Relaxed surfaces of MgTi11O20 (Cm)

Miller indices refer to the conventional cell with roughly a = 7.6 Å, b = 20.0 Å, c = 5.2 Å, beta = 111.1°. A slab's termination, or an adsorbate's site, needn't be the most stable one. Unless it was free, the lattice is the bulk crystal's, which may come from another functional.

A (010) slab with H added as an adsorbate (1 H, 2 Mg, 40 O and 22 Ti atoms, net moment 1 μB), relaxed in r2SCAN+U with the first 16 atoms held:
65
Lattice="7.5823 0 0 3.7519 9.9223 0 0 0 24.6979" pbc="T T F"
O 9.304 9.316 6.179
O 5.721 9.364 6.154
Mg 11.305 9.855 6.313
Ti 7.512 9.808 6.51
O 3.775 1.495 7.311
O 7.539 1.566 7.372
O 5.627 6.372 7.462
O 9.444 6.431 7.456
Ti 5.597 8.145 7.918
O 3.684 8.691 7.919
Ti 9.467 8.145 7.958
O 7.557 8.655 8
O 5.671 3.709 8.078
O 1.811 3.754 8.061
Ti 7.523 3.18 8.225
Ti 3.752 3.267 8.193
Ti 9.415 5.528 9.108
Ti 5.641 5.573 9.111
O 1.877 0.066 9.208
Ti 3.761 0.589 9.243
Ti 7.567 0.552 9.208
O 5.657 0.068 9.298
O 7.533 5.036 9.315
O 3.732 5.069 9.316
O 9.414 7.336 9.733
O 5.609 7.309 9.765
O 3.717 2.405 9.927
O 7.551 2.42 9.873
O 1.833 4.743 11.116
O 5.645 4.655 11.132
Ti 5.658 8.839 11.068
Ti 9.393 8.825 11.085
O 3.768 9.476 11.127
O 7.486 9.521 11.09
Ti 3.726 3.897 11.161
Ti 7.543 3.896 11.256
O 9.402 7.341 12.388
O 7.533 2.449 12.519
O 5.683 7.409 12.479
O 3.753 2.444 12.563
O 5.579 0.106 12.854
O 3.683 5.065 12.934
O 1.965 0.135 12.963
Ti 7.567 0.607 12.965
O 7.607 5.05 13.031
Ti 5.632 5.55 12.977
Ti 9.454 5.6 13.016
Ti 3.769 0.669 13.215
Ti 5.653 8.256 14.105
Ti 9.437 8.323 14.105
O 3.774 8.82 14.234
O 1.911 3.804 14.299
O 5.589 3.926 14.263
O 7.511 8.795 14.319
Ti 3.778 3.306 14.355
Ti 7.528 3.4 14.367
O 9.475 6.454 14.8
O 3.82 1.576 14.856
O 7.462 1.554 14.905
O 5.613 6.661 14.918
H 7.749 1.092 15.69
Mg 5.626 5.01 15.946
Ti 9.426 4.912 15.96
O 3.717 4.392 16.095
O 7.561 4.488 16.144

A (010) slab with H added as an adsorbate (1 H, 2 Mg, 40 O and 22 Ti atoms, net moment 1 μB), relaxed in r2SCAN+U with the first 16 atoms held:
65
Lattice="7.5823 0 0 3.7519 9.9223 0 0 0 24.6979" pbc="T T F"
O 9.304 9.316 6.179
O 5.721 9.364 6.154
Mg 11.305 9.855 6.313
Ti 7.512 9.808 6.51
O 3.775 1.495 7.311
O 7.539 1.566 7.372
O 5.627 6.372 7.462
O 9.444 6.431 7.456
Ti 5.597 8.145 7.918
O 3.684 8.691 7.919
Ti 9.467 8.145 7.958
O 7.557 8.655 8
O 5.671 3.709 8.078
O 1.811 3.754 8.061
Ti 7.523 3.18 8.225
Ti 3.752 3.267 8.193
Ti 9.426 5.528 9.108
Ti 5.635 5.573 9.111
O 1.876 0.067 9.208
Ti 3.756 0.592 9.245
Ti 7.561 0.558 9.208
O 5.652 0.07 9.297
O 7.534 5.037 9.322
O 3.733 5.067 9.312
O 9.42 7.337 9.734
O 5.609 7.31 9.766
O 3.717 2.406 9.917
O 7.551 2.424 9.883
O 1.846 4.749 11.118
O 5.631 4.658 11.135
Ti 5.584 8.843 11.063
Ti 9.429 8.828 11.083
O 3.757 9.504 11.099
O 7.478 9.507 11.122
Ti 3.727 3.882 11.202
Ti 7.544 3.92 11.222
O 9.427 7.349 12.392
O 3.752 2.448 12.547
O 7.553 2.456 12.53
O 5.59 7.412 12.476
O 5.739 0.11 12.853
O 1.775 0.141 12.96
Ti 3.756 0.623 12.973
O 3.664 5.055 13.012
O 7.59 5.077 12.96
Ti 5.63 5.553 12.979
Ti 9.417 5.609 13.019
Ti 7.552 0.66 13.205
Ti 5.603 8.259 14.1
Ti 9.387 8.332 14.11
O 7.471 8.815 14.243
Ti 3.751 3.387 14.35
O 1.792 3.815 14.308
O 5.687 3.921 14.267
O 3.738 8.808 14.308
Ti 7.503 3.325 14.358
O 7.487 1.587 14.832
O 9.386 6.463 14.804
O 3.862 1.544 14.927
O 5.636 6.662 14.913
H 3.435 1.106 15.662
Mg 5.644 5.012 15.942
Ti 9.436 4.925 15.967
O 7.558 4.396 16.09
O 3.711 4.499 16.13

A (010) slab (2 Mg, 40 O and 22 Ti atoms), relaxed in r2SCAN+U with the first 16 atoms held:
64
Lattice="7.5823 0 0 3.7519 9.9223 0 0 0 24.6979" pbc="T T F"
O 9.304 9.316 6.179
O 5.721 9.364 6.154
Mg 11.305 9.855 6.313
Ti 7.512 9.808 6.51
O 3.775 1.495 7.311
O 7.539 1.566 7.372
O 5.627 6.372 7.462
O 9.444 6.431 7.456
Ti 5.597 8.145 7.918
O 3.684 8.691 7.919
Ti 9.467 8.145 7.958
O 7.557 8.655 8
O 5.671 3.709 8.078
O 1.811 3.754 8.061
Ti 7.523 3.18 8.225
Ti 3.752 3.267 8.193
Ti 9.421 5.529 9.106
Ti 5.638 5.575 9.111
O 1.875 0.062 9.22
Ti 7.564 0.553 9.222
O 5.655 0.065 9.307
Ti 3.758 0.58 9.255
O 7.534 5.041 9.315
O 3.734 5.067 9.308
O 9.419 7.337 9.733
O 5.606 7.309 9.766
O 3.715 2.402 9.922
O 7.55 2.426 9.875
O 5.636 4.647 11.124
O 1.848 4.745 11.099
Ti 5.628 8.833 11.082
Ti 9.406 8.819 11.094
O 7.482 9.515 11.123
Ti 3.725 3.887 11.153
Ti 7.551 3.927 11.232
O 3.764 9.495 11.155
O 9.425 7.324 12.386
O 3.733 2.406 12.537
O 7.567 2.48 12.513
O 5.647 7.387 12.479
O 5.601 0.092 12.865
O 1.93 0.109 12.971
O 3.675 5.006 12.958
O 7.604 5.073 12.973
Ti 5.633 5.524 12.973
Ti 9.435 5.584 13.008
Ti 7.56 0.598 13.112
Ti 3.759 0.604 13.176
Ti 5.637 8.215 14.114
Ti 9.44 8.289 14.114
O 5.63 3.827 14.228
Ti 3.767 3.236 14.304
Ti 7.511 3.227 14.319
O 1.856 3.711 14.292
O 3.768 8.738 14.25
O 7.503 8.758 14.29
O 3.825 1.529 14.819
O 7.465 1.563 14.821
O 9.446 6.414 14.807
O 5.629 6.593 14.892
Ti 1.848 4.854 15.925
Mg 5.639 4.933 15.897
O 3.714 4.346 16.02
O 7.569 4.367 16.027
